Relaxed surfaces of InSc2AgAu2O6 (C2/m)

Miller indices refer to the conventional cell with roughly a = 5.6 Å, b = 9.8 Å, c = 18.5 Å, beta = 90.0°. A slab's termination, or an adsorbate's site, needn't be the most stable one. Unless it was free, the lattice is the bulk crystal's, which may come from another functional.

A (13-2) slab (12 Ag, 24 Au, 12 In, 72 O and 24 Sc atoms), relaxed in r2SCAN:
144
Lattice="9.7427 0 0 -0.0252 19.3741 0 0 0 24.2154" pbc="T T F"
O 6.466 18.912 7.347
O 3.228 18.779 7.422
O 9.713 18.809 7.438
O 3.234 6.094 7.574
O 9.723 12.521 7.608
O -0.009 5.971 7.666
O 6.483 6.004 7.662
O 3.23 12.44 7.689
O 6.479 12.416 7.68
In 4.87 0.588 8.047
In 8.107 0.603 8.036
In 1.634 0.549 8.073
Au -0.001 4.01 8.098
Au 6.479 4.049 8.139
Au 3.232 16.873 8.114
Au 9.709 16.897 8.145
Ag 3.242 4.077 8.157
Sc 1.616 7.057 8.22
Sc 4.842 7.067 8.196
Sc 8.122 7.065 8.227
Ag -0.009 10.516 8.229
Au 3.228 10.492 8.219
Au 6.48 10.469 8.192
Sc 1.59 13.5 8.22
Sc 8.102 13.492 8.244
Ag 6.479 16.942 8.18
Sc 4.869 13.502 8.251
O 3.255 1.96 8.495
O 9.733 1.999 8.489
O 6.491 2.045 8.565
O 0.003 8.439 8.627
O 6.474 8.48 8.611
O 3.221 14.916 8.649
O 3.229 8.505 8.661
O 6.492 14.876 8.663
O 9.717 14.941 8.695
O 4.88 0.318 10.204
O 8.115 0.307 10.182
O 1.609 0.378 10.199
O 4.854 6.877 10.222
O 8.099 6.951 10.219
O 1.6 13.3 10.245
O 4.848 13.373 10.244
O 1.623 6.882 10.25
O 8.11 13.306 10.273
In -0.001 1.663 10.712
In 3.238 1.665 10.694
In 6.498 1.666 10.733
Sc 3.245 8.228 10.749
Sc 6.486 8.216 10.716
Sc 9.717 8.208 10.7
Sc 3.232 14.633 10.75
Sc 6.464 14.634 10.728
Au 1.622 4.924 10.809
Au 4.848 4.918 10.778
Ag 8.113 4.937 10.826
Au 1.596 11.343 10.815
Au 8.11 11.346 10.832
Ag 4.856 11.354 10.847
Sc -0.01 14.644 10.782
Au 4.854 17.747 10.83
Au 8.089 17.74 10.813
Ag 1.594 17.75 10.87
O 4.846 2.951 11.331
O 8.138 2.889 11.353
O 1.623 2.958 11.362
O 4.875 9.323 11.383
O 1.592 9.389 11.376
O 8.109 9.392 11.392
O 1.621 15.732 11.418
O 4.853 15.809 11.424
O 8.084 15.803 11.411
O 3.218 7.732 12.798
O 6.498 7.661 12.804
O 9.729 7.655 12.791
O 3.248 14.075 12.84
O 6.473 14.072 12.824
O 9.707 14.141 12.833
O 0.019 1.139 12.885
O 3.242 1.132 12.853
O 6.469 1.201 12.863
Ag 3.245 5.715 13.345
Au 6.493 5.724 13.402
Au 9.728 5.717 13.385
Sc 4.849 8.82 13.433
Au 3.243 12.121 13.4
Au 6.472 12.118 13.384
Ag 9.726 12.11 13.369
Au -0.009 18.546 13.438
Au 3.217 18.541 13.407
Ag 6.469 18.527 13.389
In 1.626 2.425 13.521
In 4.866 2.427 13.504
In 8.11 2.424 13.483
Sc 1.607 8.831 13.466
Sc 8.118 8.83 13.487
Sc 1.595 15.236 13.467
Sc 8.096 15.248 13.499
Sc 4.865 15.256 13.516
O 6.472 10.158 13.942
O 3.255 3.712 14.016
O 6.492 3.783 14.034
O 9.728 3.772 14.011
O -0.008 10.092 13.971
O 3.24 10.164 13.97
O 6.483 16.513 13.996
O -0.015 16.587 13.993
O 3.217 16.582 13.965
O 4.866 8.523 15.52
O 1.618 8.548 15.566
O 8.09 8.588 15.552
O 1.61 14.959 15.554
O 4.836 15.026 15.588
O 8.109 14.985 15.605
O 8.116 2.045 15.65
O 1.61 2.13 15.72
O 4.874 2.091 15.726
Ag 8.104 6.522 16.035
Sc 3.25 9.964 15.995
Sc 6.48 9.972 15.971
Sc 9.714 9.963 15.964
Ag 4.849 12.948 15.986
Au 1.611 12.972 15.996
Au 8.102 12.995 16.023
Sc -0.003 16.397 16.02
Sc 3.223 16.407 15.995
Sc 6.46 16.399 15.989
Ag 1.623 0.012 16.059
Au 8.128 0.041 16.076
Au 4.866 0.08 16.117
In 3.23 3.541 16.142
Au 1.607 6.591 16.102
Au 4.873 6.567 16.071
In -0.005 3.502 16.168
In 6.5 3.487 16.179
O 1.61 11.024 16.526
O 8.103 11.048 16.536
O 4.848 17.493 16.549
O 4.859 10.943 16.607
O 1.606 17.37 16.642
O 8.099 17.46 16.554
O 1.611 4.685 16.794
O 4.869 4.655 16.778
O 8.116 4.552 16.868

A (101) slab (12 Ag, 24 Au, 12 In, 72 O and 24 Sc atoms), relaxed in r2SCAN:
144
Lattice="9.7387 0 0 0 19.3635 0 0 0 24.2737" pbc="T T F"
O 0 1.121 7.361
O 3.24 1.057 7.461
O 6.498 1.057 7.461
O 0 7.693 7.577
O 0 14.112 7.618
O 3.244 7.609 7.696
O 6.494 7.609 7.696
O 3.246 14.052 7.722
O 6.493 14.052 7.722
In 1.602 2.202 8.077
In 4.869 2.193 8.085
In 8.136 2.202 8.077
Au 3.232 5.643 8.127
Au 6.507 5.643 8.127
Au 3.229 18.502 8.147
Au 6.51 18.502 8.147
Ag 0 5.7 8.205
Sc 1.593 8.674 8.242
Sc 4.869 8.687 8.226
Sc 8.146 8.674 8.242
Au 3.236 12.096 8.221
Au 6.503 12.096 8.221
Ag 0 18.54 8.218
Ag 0 12.127 8.273
Sc 1.591 15.105 8.273
Sc 4.869 15.126 8.252
Sc 8.147 15.105 8.273
O 3.231 3.627 8.515
O 6.508 3.627 8.515
O 0 3.607 8.601
O 3.224 10.1 8.63
O 6.515 10.1 8.63
O 0 10.067 8.711
O 0 16.495 8.746
O 3.221 16.539 8.674
O 6.518 16.539 8.674
O 1.64 1.934 10.234
O 8.099 1.934 10.234
O 4.869 1.989 10.198
O 4.869 8.562 10.212
O 4.869 14.982 10.238
O 1.63 8.495 10.274
O 8.109 8.495 10.274
O 1.629 14.917 10.304
O 8.11 14.917 10.304
In 0 3.277 10.748
In 3.259 3.285 10.738
In 6.48 3.285 10.738
Sc 3.269 9.832 10.739
Sc 6.47 9.832 10.739
Au 1.636 6.534 10.819
Au 8.102 6.534 10.819
Sc 0 9.827 10.762
Sc 0 16.25 10.797
Sc 3.268 16.247 10.778
Sc 6.471 16.247 10.778
Ag 4.869 6.558 10.854
Au 1.629 12.956 10.857
Ag 4.869 12.968 10.862
Au 8.11 12.956 10.857
Au 1.639 19.352 10.857
Ag 4.869 19.36 10.889
Au 8.1 19.352 10.857
O 4.869 4.518 11.412
O 1.641 4.566 11.363
O 8.098 4.566 11.363
O 4.869 10.943 11.425
O 1.635 10.999 11.405
O 8.104 10.999 11.405
O 1.636 17.412 11.445
O 8.102 17.412 11.445
O 4.869 17.352 11.462
O 0 9.333 12.811
O 3.233 9.273 12.829
O 6.506 9.273 12.829
O 0 15.741 12.849
O 0 2.803 12.861
O 3.228 2.755 12.91
O 6.51 2.755 12.91
O 3.234 15.685 12.869
O 6.504 15.685 12.869
Ag 0 0.763 13.42
Ag 0 7.324 13.385
Au 3.231 7.333 13.416
Au 6.508 7.333 13.416
Ag 0 13.717 13.411
Au 3.241 13.729 13.417
Au 6.498 13.729 13.417
Au 3.233 0.787 13.454
Au 6.506 0.787 13.454
In 1.611 4.036 13.536
In 4.869 4.044 13.526
In 8.128 4.036 13.536
Sc 1.601 10.438 13.496
Sc 4.869 10.435 13.477
Sc 8.137 10.438 13.496
Sc 1.6 16.853 13.534
Sc 4.869 16.857 13.512
Sc 8.138 16.853 13.534
O 3.23 5.387 14.04
O 6.509 5.387 14.04
O 0 11.703 14.036
O 3.241 11.767 13.97
O 6.498 11.767 13.97
O 3.24 18.189 13.999
O 6.499 18.189 13.999
O 0 5.332 14.076
O 0 18.122 14.062
O 4.869 10.189 15.528
O 1.649 10.145 15.6
O 8.09 10.145 15.6
O 1.646 16.584 15.643
O 4.869 16.618 15.563
O 8.093 16.584 15.643
O 4.869 3.714 15.672
O 1.639 3.694 15.759
O 8.1 3.694 15.759
Sc 0 11.558 16.022
Sc 3.278 11.579 16
Sc 6.461 11.579 16
Ag 4.869 14.558 16.001
Sc 0 17.998 16.048
Sc 3.277 18.01 16.031
Sc 6.462 18.01 16.031
Ag 4.869 1.621 16.068
Au 1.638 1.678 16.147
Au 8.101 1.678 16.147
Ag 4.869 8.145 16.056
Au 1.641 8.182 16.127
Au 8.098 8.182 16.127
Au 1.633 14.588 16.052
Au 8.105 14.588 16.052
In 0 5.128 16.189
In 3.267 5.119 16.197
In 6.472 5.119 16.197
O 1.624 12.632 16.552
O 8.115 12.632 16.552
O 1.625 19.076 16.577
O 8.114 19.076 16.577
O 4.869 12.572 16.656
O 4.869 18.991 16.697
O 1.629 6.264 16.813
O 8.11 6.264 16.813
O 4.869 6.2 16.913
